Relaxed structures: Fm-3m Rb2PbCl6(111) on Fm-3m Cs2SnCl6(111)

1 cell of Rb2PbCl6(111) on 1 of Cs2SnCl6(111), with [01-1] along [10-1]; the film is strained by +1.5% and +1.5% in the plane and −0.7% along its normal. The learned potential PET-MAD placed the film on the substrate, for up to three pairs of terminations. DFT then relaxed up to 6 Å on each side of the interface, with the rest of the substrate held and the rest of the film rigid, and the same atoms of each slab alone.

The interface (48 Cl, 8 Cs, 4 Pb, 8 Rb and 4 Sn atoms), relaxed in r2SCAN+rVV10:
72
Lattice="7.2744 0 0 -3.6372 6.2998 0 0 0 57.6" pbc="T T F"
Cl 1.733 1.007 6.737
Cl 5.534 1.004 6.74
Cs -0.001 4.2 6.723
Cl 3.634 4.295 6.735
Sn 7.271 0.001 8.137
Cl -0.002 1.998 9.57
Cl -1.909 5.303 9.569
Cl 1.906 5.302 9.569
Cs 3.64 2.105 9.669
Cs 0 0 12.64
Cl 3.637 0.098 12.71
Cl 1.904 3.101 12.71
Cl 5.371 3.101 12.71
Sn 3.637 2.1 14.125
Cl 1.904 1.099 15.541
Cl 5.371 1.099 15.541
Cl 3.637 4.102 15.541
Cs 0 4.2 15.61
Cs 3.637 2.1 18.58
Cl 0 2.198 18.649
Cl -1.734 5.201 18.649
Cl 1.734 5.201 18.649
Sn 0 4.2 20.065
Cs 0 0 21.55
Cl -1.734 3.199 21.48
Cl 1.734 3.199 21.48
Cl 0 6.202 21.48
Cs 0.004 4.195 24.539
Cl 1.735 0.994 24.608
Cl 5.544 0.995 24.612
Cl 3.638 4.294 24.612
Sn -3.633 6.295 26.029
Cl 0.007 1.989 27.455
Cs 3.641 2.095 27.489
Cl -1.906 5.298 27.455
Cl 1.917 5.301 27.461
Cl 3.63 0.001 30.468
Cl 1.834 3.143 30.471
Cl 5.454 3.128 30.465
Rb -3.626 6.288 30.458
Pb 3.642 2.091 31.907
Cl 5.436 1.045 33.365
Cl 1.844 1.062 33.371
Rb 0.006 4.189 33.356
Cl 3.655 4.165 33.368
Cl -0.002 2.105 36.266
Rb 3.64 2.088 36.274
Cl -1.796 5.236 36.262
Cl 1.81 5.221 36.264
Pb 0.003 4.188 37.718
Cl 1.8 3.146 39.177
Cl -1.802 3.152 39.17
Cl 0.004 6.268 39.173
Rb 3.64 6.288 39.164
Cl 1.81 1.021 42.081
Cl 5.478 1.036 42.079
Rb 0.002 4.188 42.09
Cl 3.635 4.205 42.082
Pb 3.64 6.288 43.534
Cl 0.004 2.068 44.989
Rb 3.64 2.088 44.98
Cl -1.837 5.246 44.993
Cl 1.835 5.252 44.987
Cl 3.628 0.032 47.912
Cl 1.863 3.129 47.908
Cl 5.426 3.105 47.913
Rb 3.638 6.287 47.885
Pb 3.638 2.091 49.427
Rb 0.005 4.189 50.527
Cl 1.798 1.045 50.82
Cl 5.451 1.019 50.834
Cl 3.644 4.201 50.828

The strained slab of Fm-3m Rb2PbCl6(111) alone (24 Cl, 4 Pb and 8 Rb atoms), relaxed in r2SCAN+rVV10:
36
Lattice="7.2744 0 0 -3.6372 6.2998 0 0 0 33.6" pbc="T T F"
Cl -1.773 3.085 6.62
Cl 1.843 3.213 6.63
Cl -0.076 6.28 6.618
Rb 3.645 6.285 6.911
Pb 3.64 2.089 8.007
Cl 5.389 1.005 9.52
Cl 1.832 1.115 9.526
Cl 3.707 4.14 9.529
Rb 0.005 4.185 9.533
Cl -0.003 2.104 12.435
Rb 3.638 2.087 12.444
Cl -1.798 5.235 12.432
Cl 1.809 5.219 12.434
Pb 0.001 4.187 13.887
Cl 1.799 3.145 15.347
Cl -1.804 3.151 15.34
Cl 0.002 6.266 15.343
Rb 3.638 6.287 15.334
Cl 5.477 1.035 18.249
Cl 1.809 1.019 18.25
Rb 0.001 4.186 18.26
Cl 3.634 4.204 18.252
Pb 3.638 6.287 19.704
Cl 0.002 2.067 21.159
Rb 3.639 2.087 21.15
Cl -1.838 5.245 21.163
Cl 1.834 5.251 21.156
Cl 3.627 0.031 24.082
Cl 1.862 3.127 24.078
Cl 5.425 3.103 24.083
Rb 3.637 6.286 24.054
Pb 3.636 2.09 25.597
Rb 0.003 4.187 26.697
Cl 1.797 1.043 26.99
Cl 5.45 1.017 27.004
Cl 3.643 4.2 26.998
